Relaxed surfaces of K2Ba6Cd7Sn9Ge30 (R3)

Miller indices refer to the conventional cell with roughly a = 15.9 Å, c = 19.4 Å. A slab's termination, or an adsorbate's site, needn't be the most stable one. Unless it was free, the lattice is the bulk crystal's, which may come from another functional.

A (10-11) slab (6 Ba, 7 Cd, 30 Ge, 2 K and 9 Sn atoms), relaxed in r2SCAN+rVV10 with the first 19 atoms held:
54
Lattice="11.2284 0 0 -0.0506 11.2283 0 0 0 26.7734" pbc="T T F"
Ge 2.163 5.575 11.835
Ge 9.042 5.476 11.889
Ba 0.529 2.81 12.879
Ba 0.217 8.301 12.908
Ge 8.36 11.227 13.046
Sn 6.933 8.963 13.093
Ge 4.201 9.061 13.117
Cd 6.855 2.131 13.24
Ge 4.178 2.182 13.217
K 5.495 5.52 13.167
Cd 2.666 11.203 13.158
Cd 2.1 5.587 14.512
Sn 8.932 5.44 14.62
Ge 3.382 7.805 15.11
Ge 3.548 3.507 15.209
Ge 7.597 7.631 15.288
Ge 1.191 11.051 15.335
Sn 9.751 11.183 15.331
Ge 7.437 3.416 15.461
Ge 11.163 3.521 8.254
Ba 8.508 5.532 8.428
Ba 2.683 5.485 8.481
Ge 0.049 7.696 8.957
Sn 2.184 9.338 9.302
Ge 5.601 3.899 9.495
Cd 1.693 2.141 9.61
Sn 9.416 2.177 9.656
Cd 5.547 6.615 10.043
Ge 9.516 8.875 9.951
Cd -0.022 5.327 10.407
Ba 5.112 0.472 10.647
Ge 9.87 11.083 11.019
Ge 1.139 11.171 10.997
Ge 3.596 3.524 11.09
Ge 7.548 3.539 11.087
Ge 7.833 7.515 11.085
Ge 3.37 7.682 11.152
Ba 5.255 0.113 15.68
Ge 11.17 5.518 15.956
Ge 1.933 9.095 16.642
Ge 5.451 4.236 16.718
Sn 5.399 6.973 16.678
Ge 9.147 8.944 16.67
Sn 2.073 1.921 16.8
Ge 8.943 2.045 16.838
Ge 11.043 3.326 16.957
Sn -0.024 7.54 17.811
Ge 3.524 10.081 18.282
Sn 7.386 10.119 18.304
Cd 5.511 2.4 18.627
Ge 5.34 8.574 18.855
Ge 7.899 1.343 19.014
K 11.114 11.077 19.03
Ge 3.265 1.086 19.074

A (10-11) slab (6 Ba, 7 Cd, 30 Ge, 2 K and 9 Sn atoms), relaxed in r2SCAN+rVV10 with the first 19 atoms held:
54
Lattice="11.2284 0 0 -0.0506 11.2283 0 0 0 26.7734" pbc="T T F"
Ge 2.163 5.575 11.835
Ge 9.042 5.476 11.889
Ba 0.529 2.81 12.879
Ba 0.217 8.301 12.908
Ge 8.36 11.227 13.046
Sn 6.933 8.963 13.093
Ge 4.201 9.061 13.117
Cd 6.855 2.131 13.24
Ge 4.178 2.182 13.217
K 5.495 5.52 13.167
Cd 2.666 11.203 13.158
Cd 2.1 5.587 14.512
Sn 8.932 5.44 14.62
Ge 3.382 7.805 15.11
Ge 3.548 3.507 15.209
Ge 7.597 7.631 15.288
Ge 1.191 11.051 15.335
Sn 9.751 11.183 15.331
Ge 7.437 3.416 15.461
Ge 11.156 3.53 8.269
Ba 8.507 5.527 8.409
Ba 2.67 5.504 8.477
Ge 0.026 7.699 8.875
Sn 2.164 9.328 9.307
Ge 5.597 3.895 9.495
Cd 1.689 2.143 9.61
Sn 9.387 2.166 9.635
Ge 9.529 8.876 9.948
Cd 5.556 6.606 10.045
Cd 11.202 5.354 10.402
Ba 5.118 0.469 10.651
Ge 9.866 11.087 11.011
Ge 1.134 11.166 10.997
Ge 3.594 3.535 11.095
Ge 7.55 3.543 11.089
Ge 7.846 7.517 11.088
Ge 3.377 7.68 11.15
Ba 5.281 0.121 15.682
Ge 11.171 5.516 15.959
Ge 1.935 9.098 16.644
Ge 5.451 4.232 16.715
Sn 5.4 6.963 16.667
Ge 9.149 8.944 16.667
Sn 2.078 1.915 16.801
Ge 8.945 2.039 16.835
Ge 11.049 3.316 16.936
Sn -0.025 7.54 17.803
Ge 3.527 10.092 18.278
Sn 7.401 10.117 18.311
Cd 5.53 2.397 18.626
Ge 5.343 8.585 18.821
Ge 7.919 1.34 19.028
K 11.127 11.09 19.04
Ge 3.275 1.094 19.08

A (10-11) slab (6 Ba, 7 Cd, 30 Ge, 2 K and 9 Sn atoms), relaxed in r2SCAN+rVV10 with the first 17 atoms held:
54
Lattice="11.2284 0 0 -0.0506 11.2283 0 0 0 25.7562" pbc="T T F"
Ge 7.708 1.277 12.096
Ge 3.347 9.878 12.123
Ge 3.441 1.13 12.202
Cd 5.523 2.742 12.238
Sn 7.665 9.836 12.228
K 11.152 11.202 12.212
Ge 5.386 8.435 12.261
Ba 8.3 5.285 12.516
Ba 2.808 5.254 12.803
Ge 11.172 3.441 13.368
Ge 11.045 7.707 13.514
Cd 1.978 1.987 14.234
Sn 9.086 2.054 14.236
Sn 1.947 9.095 14.301
Ge 5.566 4.203 14.445
Cd 5.577 6.88 14.394
Ge 9.132 9.047 14.351
Ge 3.543 8.374 8.227
Ge 7.529 8.036 8.297
Sn 9.691 0.045 8.449
Cd 2.154 6.179 8.412
Sn 8.575 5.644 8.63
Ge 3.58 3.921 8.734
Ge 7.258 3.377 8.869
Ge 0.964 11.145 9.1
Ba 5.459 10.988 9.521
Ge 11.066 5.438 9.569
Sn 5.452 7.205 9.841
Ge 8.985 9.135 9.989
Sn 2.174 2.083 10.07
Ge 2.07 9.161 10.07
Ge 9.02 2.077 10.154
Ge 5.43 4.494 10.245
Ge 11.098 3.346 10.904
Sn 11.115 7.754 10.872
Ba 5.398 0.471 14.796
Cd 11.079 5.519 14.963
Ge 7.812 7.397 15.652
Ge 9.748 11.106 15.703
Ge 7.564 3.606 15.798
Ge 3.45 7.5 15.844
Ge 1.033 11.15 15.774
Ge 3.612 3.616 15.944
Ge 2.104 5.552 16.599
Ge 8.987 5.448 16.735
Ba 0.221 2.859 17.144
Ba 10.979 8.195 17.156
Sn 6.803 9.289 17.263
Cd 2.98 0.121 17.655
Cd 6.786 1.768 17.714
Ge 4.233 9.056 17.671
Ge 4.175 2.403 18.034
K 5.569 5.656 17.985
Ge 8.628 11.097 17.966

A (11-20) slab (12 Ba, 14 Cd, 60 Ge, 4 K and 18 Sn atoms), relaxed in r2SCAN+rVV10 with the first 50 atoms held:
108
Lattice="11.2284 0 0 -0.1013 15.8432 0 0 0 31.4484" pbc="T T F"
Ge 7.708 8.793 12.451
Ge 2.163 14.913 12.478
Ge 3.441 8.765 12.63
Ge 9.042 14.881 12.586
Ge 3.483 2.964 13.208
Ge 2.132 5.019 13.368
Sn 9.086 10.859 13.41
Ge 7.555 13.031 13.417
Ge 7.698 2.968 13.457
Ge 9.092 4.952 13.457
K -0.026 7.957 13.457
Cd 1.978 10.81 13.457
Ge 3.534 13.025 13.457
K 5.495 15.818 13.457
Ge 3.398 6.96 14.332
Cd 2.201 0.975 14.358
Sn 7.715 7.004 14.436
Sn 9.033 0.948 14.539
Sn 5.501 3.429 14.867
Sn 0.012 4.529 14.964
Ba 5.242 10.392 15.065
Ba 0.529 13.702 15.174
Ge 5.436 6.039 15.453
Ge 0.062 1.928 15.591
Ge 9.863 10.305 15.942
Ge 1.114 10.399 15.924
Ge 4.178 13.498 15.858
Cd 6.855 13.478 15.91
Ge 3.65 0.002 16.324
Sn 1.998 7.951 16.424
Ge 9.183 7.953 16.493
Ge 7.539 0.116 16.567
Ge 5.536 1.571 16.872
Ge 11.096 6.414 16.853
Ge 8.41 11.836 17.284
Cd 2.717 11.899 17.38
Ba 8.35 3.998 17.865
Ge 11.154 1.512 18.054
Ba 2.858 4.18 18.089
Cd 5.628 6.454 18.059
Ge 9.107 0.12 18.467
Sn 2.013 15.826 18.493
Ge 7.841 7.79 18.553
Ge 3.542 7.964 18.588
Sn 6.983 10.273 18.922
Ge 4.251 10.359 18.869
Sn 9.802 13.425 18.927
Ge 1.242 13.334 19.024
Ba 5.247 14.063 19.159
Ba 0.267 9.675 19.261
Ge 4.241 5.894 7.722
Ge 1.166 2.627 7.995
Cd 6.735 5.468 8.185
Ge 10.095 2.296 8.34
Sn 1.562 0.097 8.633
Ge 5.627 9.89 8.636
Ge 11.002 13.889 8.563
Ge 4.023 8.002 8.751
Ge 9.584 15.809 8.986
Cd 2.923 4.205 9.206
Ge 8.556 3.946 9.331
Ge 6.994 8.041 9.531
Ge 11.144 9.703 9.874
Ba 8.338 11.853 9.973
Ba 2.715 11.902 10.172
Cd 5.49 14.42 10.291
Ge 3.434 0.116 10.542
Sn 1.973 8.018 10.502
Ge 9.277 8.21 10.558
Ge 7.782 15.736 10.621
Ge 4.252 2.505 10.848
Sn 7.008 2.405 10.928
Ge 1.342 5.446 11.02
Sn 9.906 5.61 10.969
Cd 5.517 9.79 11.386
Cd -0.031 13.9 11.351
Ba 5.209 5.876 11.602
Ba 0.189 2.092 11.694
Ge -0.068 11.255 11.854
Ge 5.559 12.414 12.057
Cd -0.001 5.889 19.348
Cd 5.635 2.011 19.43
Ge -0.001 3.288 19.81
Ge 5.589 4.647 20.078
Ge 2.264 6.875 20.412
Ge 7.881 0.94 20.465
Ge 9.04 6.891 20.492
Ge 3.506 0.816 20.62
Ge 3.6 10.885 21.218
Cd 2.219 3.001 21.297
Ge 2.112 12.867 21.309
Ge 7.492 10.973 21.454
Ge 8.995 12.919 21.457
Sn 9.305 2.934 21.636
Ge 7.594 5.128 21.638
K 5.624 7.918 21.551
K 0.024 15.792 21.645
Ge 3.674 5.217 21.727
Cd 2.038 8.942 22.099
Sn 9.221 9.03 22.146
Ge 3.409 14.813 22.258
Ge 5.536 13.789 22.511
Ba 5.715 2.529 22.671
Ba 0.117 5.803 22.653
Sn -0.038 11.882 22.656
Sn 7.833 15.1 22.651
Sn 5.427 11.228 23.206
Ge 0.015 9.451 23.764

A (0001) slab (12 Ba, 14 Cd, 60 Ge, 4 K and 18 Sn atoms), relaxed in r2SCAN+rVV10 with the first 45 atoms held:
108
Lattice="15.9152 0 0 7.9576 13.7829 0 0 0 29.4119" pbc="T T F"
Sn 2.968 1.66 12.73
Sn 12.994 1.74 12.73
Ge 16.79 3.375 12.723
Sn 7.911 10.383 12.73
Ge 10.443 11.337 12.723
Ge 20.512 12.854 12.723
Ba 13.66 5.4 13.146
Ge 17.911 5.572 13.142
Ba 20.323 9.13 13.146
Ge 11.785 9.268 13.142
Ge 18.049 12.726 13.142
Ba 13.762 13.036 13.146
Cd 8.859 1.241 13.591
Ge 5.131 2.916 13.628
Ge 10.824 2.986 13.628
Cd 4.603 5.49 13.591
Cd 10.411 7.052 13.591
Ge 7.917 7.881 13.628
Ge 15.089 2.372 14.226
Ge 22.231 11.881 14.226
Ge 10.425 13.312 14.226
Ge 15.915 9.189 14.353
K 7.958 4.594 14.724
Cd 0 0 15.058
Sn 16.894 6.882 15.241
Sn 13.428 9.494 15.241
Sn 17.423 11.19 15.241
Ge 7.709 1.147 15.956
Ge 5.413 2.12 15.996
Ge 11.373 3.628 15.996
Ge 11.067 6.103 15.956
Ge 5.096 6.533 15.956
Ge 7.087 8.036 15.996
Cd 13.972 3.409 16.374
Cd 21.893 10.395 16.374
Cd 11.881 13.762 16.374
Ba 17.523 2.911 16.592
Ba 9.675 10.935 16.592
Ba 20.548 13.72 16.592
Ge 14.91 5.848 16.701
Ge 19.311 9.988 16.701
Ge 13.525 11.73 16.701
Ge 12.968 7.384 16.861
Ge 18.952 7.538 16.861
Ge 15.826 12.643 16.861
Ge 0 0 8.401
Sn 13.252 0.256 8.517
Sn 1.553 2.179 8.517
Sn 9.068 11.348 8.517
Ge 13.255 6.793 9.488
Ge 19.32 8.083 9.488
Ge 15.17 12.69 9.488
Ge 15.352 5.778 9.918
Ge 19.151 10.406 9.918
Ge 13.243 11.382 9.918
Cd 5.912 1.109 10.093
Cd 11.999 4.565 10.093
Cd 5.962 8.109 10.093
Ge 3.275 0.905 10.175
Ge 13.494 2.384 10.175
Ge 7.104 10.494 10.175
Ge 15.794 3.371 10.319
Ge 21.014 11.992 10.319
Ge 10.938 12.202 10.319
Ba 9.955 1.558 10.452
Ba 4.329 4.383 10.452
Ba 9.588 7.842 10.452
Ge 7.958 4.594 10.928
Sn 17.299 7.156 11.037
Sn 13.463 9.006 11.037
Sn 16.983 11.404 11.037
K 0 0 11.628
Ge 15.915 9.189 11.947
Ge 7.033 2.467 12.039
Ge 10.262 4.857 12.039
Ge 6.578 6.459 12.039
Sn 9.335 2.601 17.537
Sn 5.543 4.398 17.537
Sn 8.995 6.784 17.537
Ge 0 0 17.93
K 15.915 9.189 17.931
Ge 2.454 0.205 18.618
Ge 14.511 2.023 18.618
Ge 6.908 11.555 18.618
Ge 7.958 4.594 18.808
Ba 6.259 1.051 19.208
Ba 11.875 4.895 19.208
Ge 18.374 6.737 19.197
Ba 5.739 7.837 19.208
Ge 12.563 8.285 19.197
Ge 16.809 12.544 19.197
Sn 15.783 5.847 19.258
Sn 18.875 10.745 19.258
Sn 13.087 10.974 19.258
Ge 9.756 1.09 19.749
Ge 4.023 4.789 19.749
Ge 10.094 7.904 19.749
Cd 12.353 0.931 19.878
Cd 2.587 2.62 19.878
Cd 8.933 10.232 19.878
Ge 15.933 3.309 20.099
Ge 10.814 12.113 20.099
Ge 20.998 12.144 20.099
Ge 14.074 7.155 20.884
Ge 18.597 8.611 20.884
Ge 15.075 11.8 20.884
Cd 15.915 9.189 21.228
K 0 0 21.334

A (12-32) slab (18 Ba, 21 Cd, 90 Ge, 6 K and 27 Sn atoms), relaxed in r2SCAN+rVV10 with the first 54 atoms held:
162
Lattice="15.8435 0 0 -0.0718 19.4773 0 0 0 29.1242" pbc="T T F"
Ge 12.416 15.068 12.487
Ge 3.228 5.14 12.6
Ba 6.036 14.209 12.715
Cd 9.82 14.608 12.74
Ge 7.894 1.302 12.849
Cd 5.84 4.884 12.825
Sn 6.883 18.249 12.831
Cd 8.811 8.482 12.926
Ge 7.829 10.919 12.971
Ba 9.601 4.903 13.152
Cd 2.804 7.653 13.315
Ge 12.911 17.345 13.319
Ge 2.847 17.424 13.36
Ge 1.44 3.69 13.526
Ge 12.855 7.648 13.462
Cd 14.268 13.502 13.621
Ge 10.241 1.252 13.735
Ge 5.477 10.893 13.742
Sn 0.818 19.07 13.817
Ge 14.788 9.172 13.95
Ge 8.672 16.629 13.978
Ge 13.254 5.285 14.104
Ge 6.906 6.975 14.051
Ge 6.343 2.693 14.197
Ge 9.385 12.461 14.205
Sn 2.235 15.002 14.251
Ge 4.822 18.235 14.51
Ge 10.792 8.288 14.647
Ge 5.008 8.558 14.597
Sn 10.729 18.215 14.562
Ge 0.75 7.813 14.976
Ge 13.854 11.26 14.965
Ge 14.751 17.531 15.022
Ge 1.856 1.757 15.06
Sn 15.741 5.305 15.053
Ba 2.365 10.846 15.052
Ge 15.59 15.186 15.151
Sn 11.243 10.809 15.341
Sn 4.457 1.226 15.393
Ba 13.626 1.729 15.743
Ge 10.32 2.668 15.772
Ba 4.089 5.419 15.916
Cd 5.441 12.479 15.899
Ba 11.794 14.903 15.944
Ge 7.918 13.36 16.01
Sn 7.866 3.577 16.193
Cd 11.809 4.787 16.249
Ge 7.869 6.234 16.207
K 7.789 9.699 16.215
Ge 7.912 15.817 16.196
K 7.813 19.462 16.25
Ge 3.789 14.492 16.369
Ge 10.26 6.882 16.637
Sn 5.369 16.643 16.567
Ge 4.729 2.041 7.715
Ge 10.989 11.554 7.736
Sn 14.862 5.119 7.846
Cd 2.256 1.756 8.346
Cd 13.434 11.075 8.333
Ge 15.651 17.58 8.263
Cd 0.484 15.077 8.485
Ge 0.162 7.392 8.707
Ba 14.01 1.542 8.822
Ba 1.903 11.505 8.899
Cd 10.67 13.886 8.878
Ge 5.07 3.947 9.054
Sn 8.837 5.991 9.102
Ge 2.521 7.914 9.058
Cd 6.291 0.568 9.173
Ge 0.829 3.747 9.338
Ge 9.732 10.365 9.303
Ge 5.342 11.498 9.322
Ge 14.59 13.283 9.339
Ge 6.658 15.529 9.328
Sn 10.328 1.669 9.491
Ge 10.733 4.284 9.48
Ge 4.905 13.846 9.537
Ge 13.601 17.47 9.492
Ge 14.404 9.004 9.608
Ge 1.402 19 9.567
Ge 12.956 5.231 9.79
Sn 2.922 5.321 9.924
Ge 12.879 15.066 9.929
Ge 2.713 14.82 10.003
Ge 5.963 17.679 10.344
Sn 7.798 11.844 10.396
Ge 8.554 14.429 10.383
Ge 7.904 2.148 10.535
Ge 7.025 4.505 10.482
Ge 9.754 8.177 10.474
Ba 10.352 17.346 10.625
Sn 12.386 7.653 10.744
Sn 3.297 17.334 10.691
Ba 5.678 8.3 11.111
Ge 2.38 9.194 11.239
Ge 0.103 0.434 11.449
Ge 15.66 12.716 11.533
Ge 0.119 2.896 11.568
Sn 15.757 10.065 11.614
Cd 13.36 19.155 11.577
Ba 3.699 1.717 11.748
Cd 3.933 11.355 11.671
Ba 12.092 11.622 11.73
Ge 11.753 1.666 11.824
K -0.024 6.435 11.779
K 15.741 16.177 11.754
Sn 13.413 3.749 11.96
Ge 2.224 13.406 12.006
Ge 4.512 8.603 17.057
Ba 13.688 7.947 17.152
Ba 1.64 17.649 17.214
Ge 11.125 18.207 17.162
Cd 1.875 8.082 17.28
Ge 15.718 14.253 17.435
Cd 13.758 17.843 17.424
Cd 0.855 1.907 17.499
Ge 15.743 4.364 17.532
Sn 14.78 11.75 17.468
Cd 10.584 1.207 18.018
Ge 4.971 10.875 18.049
Ge 10.861 10.943 17.966
Ge 4.993 1.023 18.067
Ge 9.397 16.681 18.099
Cd 6.319 6.966 18.213
Ge 2.213 14.071 18.326
Ge 13.419 4.306 18.375
Sn 8.846 12.578 18.403
Ge 0.879 10.201 18.514
Ge 6.832 2.656 18.564
Ge 14.772 0.516 18.738
Ge 5.692 18.23 18.742
Ge 1.347 5.922 18.821
Sn 10.139 8.521 18.838
Ge 10.382 14.637 18.918
Ge 14.249 15.637 18.851
Ge 2.828 1.499 19.14
Ge 12.769 11.799 19.243
Ba 5.64 14.134 19.214
Ge 12.909 2.073 19.312
Sn 3.257 4.123 19.413
Ba 10.267 4.636 19.393
Ge 5.702 4.713 19.379
Ge 7.558 8.854 19.534
Sn 2.873 11.72 19.585
Ge 6.87 11.117 19.743
Sn 8.151 18.568 19.791
Ge 8.7 1.692 19.921
Ba 3.612 8.148 20.19
Ge 15.565 8.843 20.216
Ba 12.094 18.386 20.309
Cd 13.762 6.233 20.353
Cd 3.804 17.507 20.361
Sn 12.473 14.256 20.523
Ge 2.45 15.293 20.472
Sn 0.214 16.703 20.501
K 0.03 3.18 20.919
Ge 11.533 7.612 20.937
Sn 13.198 9.675 20.852
Ge 2.088 19.434 20.917
Ge 0.468 6.668 21.078
K 15.692 12.758 21.087
Ge 15.452 19.25 21.131

A (12-32) slab (18 Ba, 21 Cd, 90 Ge, 6 K and 27 Sn atoms), relaxed in r2SCAN+rVV10 with the first 54 atoms held:
162
Lattice="15.8435 0 0 -0.0718 19.4773 0 0 0 29.1242" pbc="T T F"
Ge 12.416 15.068 12.487
Ge 3.228 5.14 12.6
Ba 6.036 14.209 12.715
Cd 9.82 14.608 12.74
Ge 7.894 1.302 12.849
Cd 5.84 4.884 12.825
Sn 6.883 18.249 12.831
Cd 8.811 8.482 12.926
Ge 7.829 10.919 12.971
Ba 9.601 4.903 13.152
Cd 2.804 7.653 13.315
Ge 12.911 17.345 13.319
Ge 2.847 17.424 13.36
Ge 1.44 3.69 13.526
Ge 12.855 7.648 13.462
Cd 14.268 13.502 13.621
Ge 10.241 1.252 13.735
Ge 5.477 10.893 13.742
Sn 0.818 19.07 13.817
Ge 14.788 9.172 13.95
Ge 8.672 16.629 13.978
Ge 13.254 5.285 14.104
Ge 6.906 6.975 14.051
Ge 6.343 2.693 14.197
Ge 9.385 12.461 14.205
Sn 2.235 15.002 14.251
Ge 4.822 18.235 14.51
Ge 10.792 8.288 14.647
Ge 5.008 8.558 14.597
Sn 10.729 18.215 14.562
Ge 0.75 7.813 14.976
Ge 13.854 11.26 14.965
Ge 14.751 17.531 15.022
Ge 1.856 1.757 15.06
Sn 15.741 5.305 15.053
Ba 2.365 10.846 15.052
Ge 15.59 15.186 15.151
Sn 11.243 10.809 15.341
Sn 4.457 1.226 15.393
Ba 13.626 1.729 15.743
Ge 10.32 2.668 15.772
Ba 4.089 5.419 15.916
Cd 5.441 12.479 15.899
Ba 11.794 14.903 15.944
Ge 7.918 13.36 16.01
Sn 7.866 3.577 16.193
Cd 11.809 4.787 16.249
Ge 7.869 6.234 16.207
K 7.789 9.699 16.215
Ge 7.912 15.817 16.196
K 7.813 19.462 16.25
Ge 3.789 14.492 16.369
Ge 10.26 6.882 16.637
Sn 5.369 16.643 16.567
Ge 4.734 2.051 7.713
Sn 14.857 5.121 7.847
Ge 11 11.56 7.753
Ge 15.647 17.6 8.239
Cd 2.262 1.759 8.349
Cd 13.45 11.091 8.339
Cd 0.486 15.099 8.478
Ge 0.157 7.394 8.703
Ba 14.021 1.541 8.817
Ba 1.906 11.518 8.904
Cd 10.688 13.899 8.884
Ge 5.074 3.949 9.064
Sn 8.824 6.002 9.083
Ge 2.516 7.916 9.057
Cd 6.299 0.581 9.168
Ge 0.832 3.752 9.336
Ge 9.738 10.366 9.311
Ge 5.351 11.506 9.333
Ge 14.604 13.296 9.34
Ge 6.655 15.533 9.348
Sn 10.336 1.678 9.488
Ge 10.725 4.295 9.466
Ge 4.9 13.852 9.525
Ge 13.604 17.476 9.491
Ge 14.4 9.005 9.604
Ge 1.4 19 9.562
Ge 12.949 5.234 9.791
Sn 2.924 5.325 9.925
Ge 12.892 15.076 9.941
Ge 2.712 14.829 9.999
Ge 5.965 17.691 10.34
Sn 7.809 11.852 10.398
Ge 8.559 14.44 10.376
Ge 7.914 2.155 10.537
Ge 7.032 4.51 10.485
Ge 9.751 8.174 10.471
Sn 12.383 7.656 10.744
Sn 3.301 17.341 10.693
Ba 10.355 17.375 10.653
Ba 5.679 8.295 11.108
Ge 2.377 9.194 11.238
Ge 0.106 0.437 11.448
Ge 15.664 12.719 11.534
Ge 0.119 2.9 11.565
Sn 15.754 10.065 11.61
Cd 13.367 19.158 11.581
Cd 3.928 11.355 11.674
Ba 12.101 11.607 11.738
Ba 3.688 1.705 11.756
Ge 11.756 1.665 11.824
K -0.025 6.435 11.776
K 15.747 16.183 11.755
Sn 13.412 3.75 11.959
Ge 2.225 13.412 12.002
Ba 13.701 7.932 17.148
Ge 4.521 8.598 17.056
Ge 11.119 18.196 17.163
Cd 1.879 8.078 17.28
Ge 15.751 14.261 17.441
Ba 1.507 17.688 17.386
Cd 13.724 17.83 17.419
Cd 0.853 1.918 17.494
Ge 15.748 4.374 17.532
Sn 14.793 11.761 17.458
Cd 10.605 1.195 17.997
Ge 4.989 10.873 18.043
Ge 10.859 10.943 17.964
Ge 4.96 1.015 18.069
Ge 9.346 16.723 18.096
Cd 6.325 6.957 18.22
Ge 13.426 4.339 18.377
Sn 8.854 12.587 18.4
Ge 2.237 14.083 18.353
Ge 0.876 10.2 18.505
Ge 6.833 2.62 18.571
Ge 14.748 0.529 18.704
Ge 1.364 5.922 18.821
Sn 10.113 8.524 18.837
Ge 5.535 18.191 18.766
Ge 14.368 15.7 18.882
Ge 10.326 14.683 18.955
Ge 2.805 1.509 19.154
Ge 12.776 11.806 19.218
Ba 5.641 14.19 19.235
Ge 12.915 2.102 19.312
Sn 3.275 4.119 19.436
Ba 10.237 4.574 19.373
Ge 5.728 4.699 19.38
Ge 7.527 8.88 19.541
Sn 2.882 11.703 19.573
Ge 6.864 11.155 19.76
Sn 8.01 18.482 19.803
Ge 8.7 1.588 19.887
Ba 3.614 8.142 20.192
Ge 15.57 8.845 20.209
Ba 12.107 18.457 20.33
Cd 13.74 6.242 20.354
Sn 12.507 14.3 20.426
Cd 3.644 17.384 20.384
Ge 2.47 15.066 20.652
Sn 0.271 16.624 20.716
Sn 13.185 9.662 20.807
K 0.051 3.17 20.928
Ge 11.505 7.62 20.944
Ge 2.063 19.433 20.942
Ge 0.457 6.664 21.071
K 15.693 12.7 21.123
Ge 15.433 19.229 21.097

A (02-21) slab (12 Ba, 14 Cd, 60 Ge, 4 K and 18 Sn atoms), relaxed in r2SCAN+rVV10 with the first 41 atoms held:
108
Lattice="15.8435 0 0 -7.85 13.7621 0 0 0 28.763" pbc="T T F"
Ge 0.894 11.448 12.046
Ge 1.512 7.312 12.091
Sn -2.41 8.859 12.065
Sn 3.393 0.911 12.721
Ba 10.358 1.2 12.758
Ge 13.471 2.51 12.802
Ge -0.021 3.281 12.827
Ge -4.932 12.067 12.839
Ge 5.133 12.108 12.761
Ge 6.972 10.405 12.95
Ge 6.004 1.289 13.171
Cd 11.881 4.591 13.193
Ba 9.673 7.689 13.303
Cd 5.912 8.016 13.283
Ge 3.3 8.241 13.539
Sn 2.95 10.867 13.633
Sn -0.031 5.788 13.709
Ge -2.517 6.737 13.687
Ge -2.956 10.919 13.653
Sn -0.895 12.598 13.663
Ba 4.161 4.926 13.825
Cd 13.434 0.357 14.392
Ge 1.535 2.051 14.371
Sn 8.883 11.614 14.486
Ge 7.941 4.637 14.641
K 0.035 9.182 14.884
Ge 0.068 0.248 15.274
Ge 10.332 4.208 15.29
Cd 6.418 2.637 15.41
Ge 6.977 6.794 15.377
Ge -2.917 7.385 16.048
Ba -1.814 3.544 16.116
Cd 2.876 7.532 16.053
Sn -3.393 10.041 16.123
Ge 2.391 11.7 16.146
Ge 0.821 5.872 16.217
Ge 0.044 12.586 16.194
Ge 3.933 13.653 16.407
Cd 1.97 3.52 16.514
Ge 10.864 6.201 16.692
Ge 9.849 10.376 16.654
Sn 1.061 7.667 7.792
K 7.816 4.616 8.33
Ge -7.632 13.76 8.415
Ge -5.184 13.39 8.576
Cd -1.553 8.513 8.692
Ge 0.597 10.186 9.01
Ge 8.393 1.221 9.142
Ge -0.668 2.11 9.105
Cd 6.438 12.022 9.168
Cd 10.686 2.503 9.545
Sn 4.489 5.422 9.767
Ge 7.998 7.983 9.786
Ge -3.912 9.011 9.822
Cd 1.741 12.695 9.832
Ge 1.874 6.133 9.926
Ba -1.939 12.825 9.95
Ge 10.247 7.23 10.057
Ge 2.918 1.564 10.17
Ba -1.923 5.066 10.332
Ba 3.797 9.349 10.316
Sn -5.475 11.239 10.3
Ge 13.083 1.514 10.417
Ge 4.907 2.972 10.389
Cd 1.239 3.568 10.412
Ge 4.358 12.88 10.485
Ge 7.868 10.287 10.601
Ge 10.535 4.949 10.864
Ge 7.16 2.219 11.102
Ge 6.48 6.588 11.139
Ge 0.138 9.257 11.286
K 0.037 0.026 11.825
Sn 8.091 4.594 11.952
Ba 5.711 9.93 16.322
Ba 3.512 0.091 16.485
Sn 10.273 2.07 16.967
Ge 4.567 3.747 16.989
Ge 5.126 6.237 17.041
Cd 8.793 7.938 16.965
Ge 7.761 1.124 17.076
Ge -0.955 6.95 17.593
Ge 2.467 9.695 17.602
Ge -1.407 11.192 17.625
Ge 0.12 0.086 17.743
K 7.828 4.538 18.437
Sn 5.614 13.367 18.518
Ge 0.953 2.242 18.621
Ge -6.417 11.89 18.606
Sn 0.138 9.246 18.784
Ge 5.085 2.267 18.932
Sn 11.455 5.26 19.172
Ba 2.382 5.537 19.163
Ge 12.817 2.043 19.28
Ba 2.026 12.963 19.296
Cd -2.412 12.962 19.393
Ge 7.193 1.195 19.516
Ge 5.411 6.707 19.542
Ge 9.925 7.46 19.534
Ge 7.56 7.893 19.504
Cd 4.291 9.121 19.471
Ge 10.521 2.748 19.583
Ba -3.271 9.357 19.736
Ge -1.801 6.027 19.793
Sn 7.452 10.498 19.758
Sn -1.016 3.439 20.023
Sn 2.943 1.342 20.188
Ge 5.149 11.501 20.367
Ge -4.804 12.434 20.437
